Relaxed point defects in HfZrO (P21/c)

Each is one defect in a periodic cell, named by the atoms that it adds and removes. Nearby atoms may have rearranged, and its site needn't be the most stable one. Unless it was free, the lattice is the bulk crystal's, which may come from another functional.

One O vacancy (Hf16O15Zr16), relaxed in r2SCAN:
47
Lattice="-5.5159 5.1541 -6.525 -11.0318 0 -13.0501 -11.1162 0 -0.0095" pbc="T T T"
Zr -25.327 3.907 -17.117
Zr -19.801 3.892 -17.144
O -20.767 2.577 -15.532
O -15.243 2.569 -15.544
Hf -22.58 3.914 -15.509
Hf -17.039 3.904 -15.484
Hf -21.717 1.331 -13.88
Hf -16.126 1.339 -13.873
Zr -19.834 3.85 -13.885
Zr -14.269 3.854 -13.881
O -17.941 5.141 -13.837
O -12.385 5.152 -13.835
O -15.242 0.01 -12.28
Zr -18.897 1.293 -12.24
Zr -13.354 1.308 -12.233
Hf -17.054 3.807 -12.233
Hf -11.497 3.837 -12.236
Hf -16.159 1.23 -10.607
Hf -10.635 1.219 -10.565
O -17.974 2.584 -10.571
O -12.409 2.593 -10.596
Zr -19.845 3.895 -10.629
Zr -14.294 3.884 -10.624
Zr -13.381 1.272 -8.965
O -15.282 2.558 -9.006
O -9.684 2.572 -9.019
Hf -17.066 3.925 -8.974
Hf -11.506 3.911 -8.986
Zr -7.809 1.282 -8.941
Hf -16.17 1.327 -7.352
Zr -14.286 3.845 -7.372
Zr -8.761 3.849 -7.363
Hf -10.619 1.336 -7.343
O -12.418 5.14 -7.317
O -15.282 0.008 -5.75
O -9.728 0.01 -5.743
Zr -13.394 1.295 -5.703
Zr -7.835 1.316 -5.691
Hf -11.532 3.813 -5.727
Hf -5.991 3.842 -5.725
Hf -10.635 1.238 -4.083
Hf -5.082 1.232 -4.084
O -12.436 2.577 -4.071
O -6.869 2.588 -4.043
Zr -7.865 1.262 -2.431
Zr -2.309 1.28 -2.441
O -1.37 0 -0.796
